Relaxed point defects in TiV2C2 (Immm)

Each is one defect in a periodic cell, named by the atoms that it adds and removes. Nearby atoms may have rearranged, and its site needn't be the most stable one. Unless it was free, the lattice is the bulk crystal's, which may come from another functional.

O in place of one C atom (C31OTi16V32), relaxed in r2SCAN:
80
Lattice="-5.9924 8.0157 0 -5.9924 -8.0157 0 5.9924 0 9.2009" pbc="T T T"
Ti -5.99 0.002 0.002
Ti -2.992 0.002 0.002
C -7.487 -4.006 1.524
C -4.491 -4.017 1.527
O -10.484 0.002 1.482
C -7.492 0.002 1.513
C -4.491 0.002 1.526
C -1.49 0.002 1.513
C -7.487 4.01 1.524
C -4.491 4.02 1.527
V -7.489 -2.003 1.742
V -4.491 -2.011 1.743
V -1.493 -2.003 1.742
V -7.489 2.007 1.742
V -4.491 2.014 1.743
V -1.493 2.007 1.742
V -4.491 -5.988 1.755
V -4.491 5.992 1.755
V -5.99 -4.009 2.863
V -2.992 -4.009 2.863
V -8.993 0.002 2.863
V -5.998 0.002 2.851
V -2.984 0.002 2.851
V 0.01 0.002 2.864
V -5.99 4.012 2.863
V -2.992 4.012 2.863
C -2.993 -6.012 3.084
C -5.991 -2.003 3.079
C -2.992 -2.003 3.079
C 0.003 -2 3.084
C -5.991 2.006 3.079
C -2.992 2.006 3.079
C 0.003 2.004 3.084
C -2.993 6.015 3.084
Ti -7.49 -1.982 4.6
Ti -4.491 -1.995 4.602
Ti -1.493 -1.982 4.6
Ti 1.501 -1.991 4.607
Ti -7.49 1.985 4.6
Ti -4.491 1.998 4.602
Ti -1.493 1.985 4.6
Ti 1.501 1.995 4.607
C -2.992 -6.01 6.125
C -5.99 -2.001 6.122
C -2.992 -2.001 6.122
C 0.003 -2.002 6.125
C -5.99 2.004 6.122
C -2.992 2.004 6.122
C 0.003 2.006 6.125
C -2.992 6.014 6.125
V -2.993 -4.005 6.341
V 0.003 -4.007 6.341
V -5.983 0.002 6.346
V -3 0.002 6.346
V 0.001 0.002 6.348
V 3.002 0.002 6.348
V -2.993 4.009 6.341
V 0.003 4.01 6.341
V -1.493 -6.009 7.462
V -4.491 -2.004 7.463
V -1.496 -2.003 7.462
V 1.501 -2.003 7.464
V -4.491 2.007 7.463
V -1.496 2.007 7.462
V 1.501 2.007 7.464
V -1.493 6.013 7.462
C -1.495 -4.006 7.679
C 1.501 -4.007 7.679
C -4.491 0.002 7.698
C -1.493 0.002 7.681
C 1.501 0.002 7.682
C 4.496 0.002 7.681
C -1.495 4.01 7.679
C 1.501 4.01 7.679
Ti -2.99 -4.008 9.2
Ti 0 -4.004 9.199
Ti -2.973 0.001 9.187
Ti 5.975 0.001 9.187
Ti -2.99 4.011 9.199
Ti 0 4.008 9.2

P in place of one C atom (C31PTi16V32), relaxed in r2SCAN:
80
Lattice="-5.9924 8.0157 0 -5.9924 -8.0157 0 5.9924 0 9.2009" pbc="T T T"
Ti -5.992 -3.986 0.003
Ti -2.99 -3.986 0.003
Ti -5.992 3.991 0.003
Ti -2.99 3.99 0.003
C -7.487 -4.005 1.523
C -4.491 -3.948 1.527
P -10.484 0.003 1.474
C -7.457 0.002 1.52
C -4.491 0.003 1.524
C -1.526 0.002 1.52
C -7.487 4.01 1.523
C -4.491 3.953 1.527
V -7.483 -2.007 1.744
V -4.491 -1.989 1.75
V -1.5 -2.007 1.743
V -7.482 2.012 1.744
V -4.491 1.994 1.75
V -1.5 2.012 1.744
V -4.491 -5.87 1.797
V -4.491 5.876 1.796
V -6.004 -3.985 2.876
V -2.978 -3.985 2.876
V -5.983 0.002 2.869
V -2.999 0.002 2.869
V -6.004 3.99 2.876
V -2.978 3.99 2.876
V -8.864 0.002 2.955
V -0.118 0.002 2.955
C -2.978 -5.991 3.101
C -5.986 -1.993 3.087
C -2.996 -1.993 3.087
C -0.012 -2.021 3.101
C -5.986 1.998 3.087
C -2.996 1.998 3.086
C -0.012 2.025 3.101
C -2.978 5.995 3.101
Ti -4.491 -5.98 4.612
Ti -1.49 -5.97 4.607
Ti -4.491 -2.012 4.605
Ti -1.5 -2.043 4.606
Ti -4.491 2.015 4.605
Ti -1.5 2.046 4.606
Ti -4.491 5.983 4.612
Ti -1.49 5.973 4.606
C -2.997 -6.005 6.12
C -5.988 -2.004 6.122
C -2.995 -2.004 6.122
C 0.007 -2.008 6.12
C -5.988 2.007 6.122
C -2.995 2.007 6.122
C 0.007 2.011 6.12
C -2.997 6.007 6.12
V -2.995 -4.003 6.346
V 0.005 -4.01 6.346
V -5.989 0.001 6.313
V -2.993 0.001 6.313
V 0.013 0.001 6.314
V 2.99 0.001 6.314
V -2.995 4.005 6.346
V 0.005 4.012 6.346
V -1.502 -6.006 7.451
V -4.491 -2.001 7.457
V -1.488 -2.007 7.451
V 1.501 -2.004 7.457
V -4.491 2.003 7.457
V -1.488 2.009 7.451
V 1.501 2.006 7.457
V -1.502 6.008 7.451
C -4.491 0.001 7.647
C -1.455 0.001 7.633
C 4.457 0.001 7.633
C -1.495 -4.007 7.683
C 1.501 -4.008 7.687
C 1.501 0.001 7.662
C -1.495 4.009 7.683
C 1.501 4.01 7.687
Ti -2.864 0.001 9.1
Ti 5.866 0.001 9.1
Ti 0.025 0.001 9.197
Ti 2.977 0.002 9.197

Se in place of one C atom (C31SeTi16V32), relaxed in r2SCAN:
80
Lattice="-5.9924 8.0157 0 -5.9924 -8.0157 0 5.9924 0 9.2009" pbc="T T T"
Ti -5.996 -3.981 0.002
Ti -2.992 -3.981 0.002
Ti -5.996 3.981 0.002
Ti -2.992 3.981 0.002
Se -10.487 0 1.443
C -7.49 -4.008 1.523
C -4.494 -3.927 1.526
C -7.454 0 1.517
C -4.494 0 1.526
C -1.534 0 1.517
C -4.494 3.927 1.526
C -7.49 4.008 1.523
V -7.484 -2.01 1.746
V -1.505 -2.01 1.746
V -7.484 2.01 1.746
V -1.505 2.01 1.746
V -4.494 -5.819 1.82
V -4.494 -1.987 1.752
V -4.494 1.987 1.752
V -4.494 5.819 1.82
V -6.011 -3.981 2.878
V -2.978 -3.981 2.878
V -5.99 0 2.869
V -2.999 0 2.869
V -6.011 3.981 2.878
V -2.978 3.981 2.878
V -8.829 0 3.004
V -0.16 0 3.004
C -2.976 -5.988 3.108
C -5.989 -1.992 3.088
C -3 -1.992 3.088
C -0.021 -2.027 3.108
C -5.989 1.992 3.088
C -3 1.992 3.088
C -0.021 2.027 3.108
C -2.976 5.988 3.108
Ti -4.494 -5.958 4.616
Ti -1.492 -5.955 4.607
Ti -1.504 -2.061 4.607
Ti -4.494 -2.02 4.604
Ti -4.494 2.02 4.604
Ti -1.504 2.061 4.607
Ti -4.494 5.958 4.616
Ti -1.492 5.955 4.607
C -3.002 -6.003 6.118
C -5.991 -2.005 6.119
C -2.997 -2.005 6.119
C 0.006 -2.013 6.118
C -5.991 2.005 6.119
C -2.997 2.005 6.119
C 0.006 2.013 6.118
C -3.002 6.003 6.118
V -2.999 -4.002 6.348
V 0.002 -4.014 6.348
V -5.99 0 6.299
V -2.999 0 6.299
V 0.015 0 6.299
V 2.981 0 6.299
V -2.999 4.002 6.348
V 0.002 4.014 6.348
V -1.509 -6.007 7.446
V -1.487 -2.009 7.446
V -1.487 2.009 7.446
V -1.509 6.007 7.446
V -4.494 -2 7.45
V 1.498 -2.005 7.455
V -4.494 2 7.45
V 1.498 2.005 7.455
C -4.494 0 7.644
C -1.436 0 7.607
C 4.432 0 7.607
C -1.498 -4.008 7.683
C 1.498 -4.011 7.689
C 1.498 0 7.652
C -1.498 4.008 7.683
C 1.498 4.011 7.689
Ti -2.814 0 9.057
Ti 5.81 0 9.057
Ti 0.03 0 9.193
Ti 2.966 0 9.193

Si in place of one C atom (C31SiTi16V32), relaxed in r2SCAN:
80
Lattice="-5.9924 8.0157 0 -5.9924 -8.0157 0 5.9924 0 9.2009" pbc="T T T"
Ti -5.996 -3.981 0.002
Ti -2.993 -3.981 0.002
Ti -5.996 3.981 0.002
Ti -2.993 3.981 0.002
C -7.49 -4.008 1.522
C -4.494 -3.937 1.527
Si -10.487 0 1.468
C -7.458 0 1.521
C -4.494 0 1.524
C -1.531 0 1.521
C -4.494 3.937 1.527
C -7.49 4.008 1.522
V -7.489 -2.006 1.741
V -1.499 -2.006 1.741
V -7.489 2.006 1.741
V -1.499 2.006 1.741
V -4.494 -5.849 1.793
V -4.494 -1.985 1.751
V -4.494 1.985 1.751
V -4.494 5.849 1.793
V -6.012 -3.982 2.877
V -2.977 -3.982 2.877
V -5.983 0 2.875
V -3.005 0 2.875
V -6.012 3.982 2.877
V -2.977 3.982 2.877
V -8.84 0 2.977
V -0.148 0 2.977
C -2.982 -5.992 3.096
C -5.989 -1.993 3.087
C -3 -1.993 3.087
C -0.014 -2.024 3.096
C -5.989 1.993 3.087
C -3 1.993 3.087
C -0.014 2.024 3.096
C -2.982 5.992 3.096
Ti -4.494 -5.982 4.605
Ti -1.492 -5.958 4.605
Ti -1.504 -2.058 4.605
Ti -4.494 -2.014 4.607
Ti -4.494 2.014 4.607
Ti -1.504 2.058 4.605
Ti -4.494 5.982 4.605
Ti -1.492 5.958 4.605
C -3.001 -6.005 6.115
C -5.989 -2.005 6.125
C -2.999 -2.005 6.125
C 0.005 -2.01 6.115
C -5.989 2.005 6.125
C -2.999 2.005 6.125
C 0.005 2.01 6.115
C -3.001 6.005 6.115
V -2.999 -4.003 6.344
V 0.003 -4.013 6.344
V -5.991 0 6.312
V -2.997 0 6.312
V 0.009 0 6.306
V 2.987 0 6.306
V -2.999 4.003 6.344
V 0.003 4.013 6.344
V -1.509 -6.006 7.448
V -1.487 -2.009 7.448
V -1.487 2.009 7.448
V -1.509 6.006 7.448
V -4.494 -2.001 7.466
V 1.498 -2.004 7.451
V -4.494 2.001 7.466
V 1.498 2.004 7.451
C -1.45 0 7.627
C 4.446 0 7.627
C -1.498 -4.008 7.681
C 1.498 -4.008 7.687
C -4.494 0 7.651
C 1.498 0 7.656
C -1.498 4.008 7.681
C 1.498 4.008 7.687
Ti -2.841 0 9.086
Ti 5.837 0 9.086
Ti 0.028 0 9.195
Ti 2.968 0 9.195

Cl in place of one C atom (C31ClTi16V32), relaxed in r2SCAN:
80
Lattice="-5.9924 8.0157 0 -5.9924 -8.0157 0 5.9924 0 9.2009" pbc="T T T"
Ti -5.997 -3.99 0
Ti -2.992 -3.99 0
Ti -5.997 3.99 0
Ti -2.992 3.99 0
C -7.49 -4.008 1.523
C -4.494 -3.957 1.525
Cl -10.487 0 1.457
C -7.468 0 1.512
C -4.494 0 1.526
C -1.52 0 1.512
C -7.49 4.008 1.523
C -4.494 3.957 1.525
V -7.486 -2.01 1.744
V -4.494 -1.998 1.749
V -1.503 -2.01 1.744
V -7.486 2.01 1.744
V -4.494 1.998 1.749
V -1.503 2.01 1.744
V -4.494 -5.868 1.798
V -4.494 5.868 1.798
V -6.006 -3.992 2.873
V -2.983 -3.992 2.873
V -5.997 0 2.859
V -2.991 0 2.859
V -6.006 3.992 2.873
V -2.983 3.992 2.873
V -8.877 0 2.964
V -0.111 0 2.964
C -2.982 -5.996 3.101
C -5.991 -1.997 3.085
C -2.998 -1.997 3.085
C -0.015 -2.02 3.101
C -5.991 1.997 3.085
C -2.998 1.997 3.085
C -0.015 2.02 3.101
C -2.982 5.996 3.101
Ti -4.494 -5.985 4.615
Ti -1.496 -5.988 4.605
Ti -4.494 -2.008 4.604
Ti -1.501 -2.027 4.605
Ti -4.494 2.008 4.604
Ti -1.501 2.027 4.605
Ti -4.494 5.985 4.615
Ti -1.496 5.988 4.605
C -2.999 -6.006 6.121
C -5.992 -2.005 6.119
C -2.997 -2.005 6.119
C 0.003 -2.009 6.121
C -5.992 2.005 6.119
C -2.997 2.005 6.119
C 0.003 2.009 6.121
C -2.999 6.006 6.121
V -2.997 -4.004 6.344
V 0.001 -4.012 6.344
V -5.985 0 6.313
V -3.003 0 6.313
V 0.009 0 6.318
V 2.987 0 6.318
V -2.997 4.004 6.344
V 0.001 4.012 6.344
V -1.504 -6.007 7.451
V -4.494 -2.003 7.455
V -1.492 -2.008 7.451
V 1.498 -2.005 7.458
V -4.494 2.003 7.455
V -1.492 2.008 7.451
V 1.498 2.005 7.458
V -1.504 6.007 7.451
C -1.457 0 7.632
C 4.453 0 7.632
C -1.498 -4.008 7.68
C 1.498 -4.01 7.683
C -4.494 0 7.665
C 1.498 0 7.664
C -1.498 4.008 7.68
C 1.498 4.01 7.683
Ti -2.864 0 9.091
Ti 5.86 0 9.091
Ti 0.02 0 9.197
Ti 2.976 0 9.197

F in place of one C atom (C31FTi16V32), relaxed in r2SCAN:
80
Lattice="-5.9924 8.0157 0 -5.9924 -8.0157 0 5.9924 0 9.2009" pbc="T T T"
Ti -5.981 0.001 0.001
Ti -3.001 0.002 0.001
F -10.484 0.002 1.422
C -7.487 -4.006 1.522
C -4.491 -3.999 1.528
C -7.5 0.002 1.512
C -4.491 0.002 1.529
C -1.482 0.002 1.512
C -7.487 4.01 1.522
C -4.491 4.003 1.528
V -7.493 -1.999 1.739
V -4.491 -2.008 1.745
V -1.489 -1.999 1.739
V -7.493 2.002 1.739
V -4.491 2.012 1.745
V -1.489 2.002 1.739
V -4.491 -5.922 1.757
V -4.491 5.926 1.757
V -5.995 -4.002 2.866
V -2.987 -4.002 2.866
V -6.005 0.002 2.854
V -2.977 0.002 2.854
V -5.995 4.005 2.866
V -2.987 4.005 2.866
V -8.884 0.002 3.002
V -0.098 0.002 3.001
C -2.993 -6.01 3.081
C -5.989 -2 3.081
C -2.993 -2 3.081
C 0.003 -2.002 3.081
C -5.989 2.004 3.081
C -2.993 2.004 3.081
C 0.003 2.005 3.081
C -2.993 6.014 3.081
Ti -4.491 -5.999 4.603
Ti -1.498 -6.012 4.598
Ti -7.49 -2.001 4.599
Ti -4.491 -1.998 4.606
Ti -1.492 -2.001 4.599
Ti -4.491 2.001 4.606
Ti -1.492 2.004 4.598
Ti -4.491 6.002 4.604
C -2.994 -6.007 6.124
C -5.989 -2.001 6.123
C -2.994 -2.001 6.123
C 0.004 -2.006 6.124
C -5.988 2.004 6.123
C -2.994 2.004 6.123
C 0.004 2.009 6.124
C -2.994 6.01 6.124
V -2.994 -4.003 6.338
V 0.004 -4.01 6.338
V -5.971 0.002 6.336
V -3.011 0.002 6.336
V -0.001 0.002 6.336
V 3.003 0.002 6.336
V -2.994 4.006 6.338
V 0.004 4.013 6.338
V -1.496 -6.009 7.459
V -4.491 -2.004 7.473
V -1.494 -2.003 7.459
V 1.501 -2.004 7.461
V -4.491 2.007 7.473
V -1.494 2.007 7.459
V 1.501 2.007 7.46
V -1.496 6.012 7.459
C -1.495 -4.006 7.675
C 1.501 -4.007 7.679
C -4.491 0.002 7.714
C -1.474 0.002 7.664
C 1.501 0.002 7.672
C 4.477 0.002 7.664
C -1.495 4.009 7.675
C 1.501 4.01 7.679
Ti -2.91 0.001 9.132
Ti 5.912 0.001 9.132
Ti -2.986 -4.018 9.195
Ti -0.004 -3.994 9.195
Ti -2.986 4.022 9.195
Ti -0.004 3.998 9.195

N in place of one C atom (C31NTi16V32), relaxed in r2SCAN:
80
Lattice="-5.9924 8.0157 0 -5.9924 -8.0157 0 5.9924 0 9.2009" pbc="T T T"
Ti -8.988 -4.006 -0.001
Ti -5.993 -4.009 -0.001
Ti -11.979 0 0.004
Ti -8.995 0 0.004
Ti -5.995 0 0.001
Ti -2.993 0 0.001
Ti -8.988 4.006 -0.001
Ti -5.993 4.009 -0.001
C -7.49 -4.008 1.522
C -4.494 -4.019 1.522
N -10.487 0 1.503
C -7.494 0 1.517
C -4.494 0 1.523
C -1.494 0 1.517
C -7.49 4.008 1.522
C -4.494 4.019 1.522
V -4.494 -6.019 1.745
V -7.491 -2.005 1.742
V -4.494 -2.009 1.741
V -1.498 -2.005 1.742
V -7.491 2.005 1.742
V -4.494 2.009 1.741
V -1.498 2.005 1.742
V -4.494 6.019 1.745
V -9.008 0 2.842
V 0.019 0 2.842
V -5.991 -4.012 2.859
V -2.997 -4.012 2.859
V -5.997 0 2.854
V -2.992 0 2.854
V -5.991 4.012 2.859
V -2.997 4.012 2.859
C -2.996 -6.015 3.081
C -5.993 -2.005 3.078
C -2.995 -2.005 3.078
C 0 -2.001 3.081
C -5.993 2.005 3.078
C -2.995 2.005 3.078
C 0 2.001 3.081
C -2.996 6.015 3.081
Ti -7.491 -1.992 4.6
Ti -4.494 -2 4.599
Ti -1.497 -1.992 4.6
Ti 1.498 -1.996 4.603
Ti -7.491 1.992 4.6
Ti -4.494 2 4.599
Ti -1.497 1.992 4.6
Ti 1.498 1.996 4.603
C -2.996 -6.012 6.124
C -5.993 -2.003 6.121
C -2.996 -2.003 6.121
C -0.001 -2.003 6.124
C -5.993 2.003 6.121
C -2.996 2.003 6.121
C -0.001 2.003 6.124
C -2.996 6.012 6.124
V -2.996 -4.008 6.341
V 0 -4.008 6.341
V -5.991 0 6.346
V -2.998 0 6.346
V -0.001 0 6.347
V 2.997 0 6.347
V -2.996 4.008 6.341
V 0 4.008 6.341
V -1.497 -6.012 7.461
V -4.494 -2.005 7.459
V -1.499 -2.004 7.461
V 1.498 -2.004 7.462
V -4.494 2.005 7.459
V -1.499 2.004 7.461
V 1.498 2.004 7.462
V -1.497 6.012 7.461
C -1.498 -4.008 7.679
C 1.498 -4.008 7.679
C -4.494 0 7.686
C -1.501 0 7.683
C 1.498 0 7.683
C 4.497 0 7.683
C -1.498 4.008 7.679
C 1.498 4.008 7.679

B in place of one C atom (BC31Ti16V32), relaxed in r2SCAN:
80
Lattice="-5.9924 8.0157 0 -5.9924 -8.0157 0 5.9924 0 9.2009" pbc="T T T"
Ti -5.99 -3.999 0.001
Ti -2.992 -3.999 0.002
Ti -5.984 0 0
Ti -2.999 0 0
Ti -5.99 4.005 0.001
Ti -2.992 4.005 0.001
C -7.487 -4.005 1.522
C -4.491 -3.989 1.524
B -10.484 0.003 1.533
C -7.481 0.002 1.525
C -4.491 0.002 1.522
C -1.501 0.002 1.525
C -7.487 4.01 1.522
C -4.491 3.994 1.524
V -4.491 -5.976 1.743
V -7.489 -2 1.741
V -4.491 -1.995 1.744
V -1.494 -2 1.741
V -7.489 2.005 1.741
V -4.491 2 1.744
V -1.494 2.005 1.741
V -4.491 5.981 1.743
V -5.994 -3.999 2.863
V -2.989 -3.999 2.863
V -8.947 0.002 2.894
V -5.985 0.002 2.866
V -2.997 0.002 2.866
V -0.036 0.002 2.894
V -5.994 4.003 2.863
V -2.989 4.003 2.863
C -2.992 -6.005 3.078
C -5.989 -1.999 3.082
C -2.994 -1.999 3.082
C 0.002 -2.006 3.078
C -5.989 2.003 3.081
C -2.994 2.004 3.081
C 0.002 2.011 3.078
C -2.992 6.01 3.078
Ti -4.491 -6.001 4.598
Ti -1.493 -5.994 4.602
Ti -4.491 -2.007 4.604
Ti -1.496 -2.018 4.601
Ti -4.491 2.01 4.604
Ti -1.496 2.021 4.601
Ti -4.491 6.005 4.598
Ti -1.494 5.998 4.602
C -2.994 -6.01 6.121
C -5.988 -2.003 6.125
C -2.994 -2.003 6.125
C 0.004 -2.004 6.12
C -5.988 2.006 6.125
C -2.994 2.006 6.125
C 0.004 2.006 6.12
C -2.994 6.012 6.12
V -2.994 -4.006 6.343
V 0.004 -4.007 6.343
V -5.989 0.001 6.337
V -2.993 0.001 6.337
V 0.003 0.001 6.335
V 2.999 0.001 6.335
V -2.993 4.008 6.343
V 0.004 4.01 6.343
V -1.497 -6.01 7.459
V -4.491 -2.001 7.466
V -1.493 -2.003 7.459
V 1.501 -2.002 7.457
V -4.491 2.004 7.466
V -1.493 2.006 7.459
V 1.501 2.005 7.457
V -1.497 6.013 7.459
C -1.495 -4.007 7.681
C 1.501 -4.006 7.681
C -4.491 0.001 7.678
C -1.488 0.001 7.673
C 1.501 0.001 7.675
C 4.491 0.001 7.674
C -1.495 4.009 7.681
C 1.501 4.009 7.681
Ti -2.965 0 9.183
Ti 5.968 0 9.183

S in place of one C atom (C31STi16V32), relaxed in r2SCAN:
80
Lattice="-5.9924 8.0157 0 -5.9924 -8.0157 0 5.9924 0 9.2009" pbc="T T T"
Ti -5.992 -3.989 0.002
Ti -2.99 -3.989 0.002
Ti -5.992 3.995 0.003
Ti -2.99 3.995 0.002
C -7.487 -4.006 1.524
C -4.491 -3.956 1.526
S -10.484 0.002 1.47
C -7.46 0.002 1.517
C -4.491 0.002 1.525
C -1.523 0.002 1.516
C -7.487 4.009 1.524
C -4.491 3.96 1.527
V -7.481 -2.009 1.745
V -4.491 -1.995 1.75
V -1.501 -2.009 1.745
V -7.481 2.012 1.745
V -4.491 1.998 1.749
V -1.501 2.012 1.745
V -4.491 -5.878 1.798
V -4.491 5.882 1.798
V -6.002 -3.989 2.874
V -2.98 -3.99 2.874
V -8.879 0.001 2.946
V -5.988 0.002 2.864
V -2.994 0.002 2.864
V -0.104 0.001 2.946
V -6.002 3.992 2.874
V -2.98 3.992 2.874
C -2.978 -5.993 3.103
C -5.986 -1.995 3.086
C -2.995 -1.995 3.086
C -0.012 -2.02 3.103
C -5.987 1.998 3.086
C -2.995 1.998 3.086
C -0.012 2.022 3.103
C -2.978 5.996 3.103
Ti -4.491 -5.982 4.615
Ti -1.491 -5.98 4.606
Ti -4.491 -2.01 4.604
Ti -1.499 -2.032 4.607
Ti -4.491 2.014 4.604
Ti -1.498 2.036 4.607
Ti -4.491 5.985 4.615
Ti -1.491 5.984 4.606
C -2.996 -6.005 6.122
C -5.988 -2.003 6.12
C -2.994 -2.003 6.121
C 0.006 -2.007 6.122
C -5.988 2.007 6.12
C -2.994 2.007 6.121
C 0.006 2.011 6.122
C -2.996 6.009 6.122
V -2.994 -4.003 6.346
V 0.005 -4.009 6.346
V -5.987 0.002 6.314
V -2.995 0.002 6.314
V 0.012 0.002 6.319
V 2.99 0.002 6.318
V -2.994 4.006 6.346
V 0.005 4.013 6.346
V -1.501 -6.006 7.452
V -4.491 -2.001 7.453
V -1.489 -2.006 7.452
V 1.501 -2.003 7.459
V -4.491 2.005 7.453
V -1.489 2.01 7.452
V 1.501 2.007 7.459
V -1.501 6.009 7.452
C -1.458 0.002 7.636
C 4.46 0.002 7.635
C -1.495 -4.006 7.683
C 1.501 -4.008 7.686
C -4.491 0.002 7.652
C 1.501 0.002 7.665
C -1.495 4.01 7.683
C 1.501 4.012 7.686
Ti -2.873 -0.001 9.103
Ti 5.874 -0.001 9.102
Ti 0.022 0.001 9.198
Ti 2.979 0.001 9.197
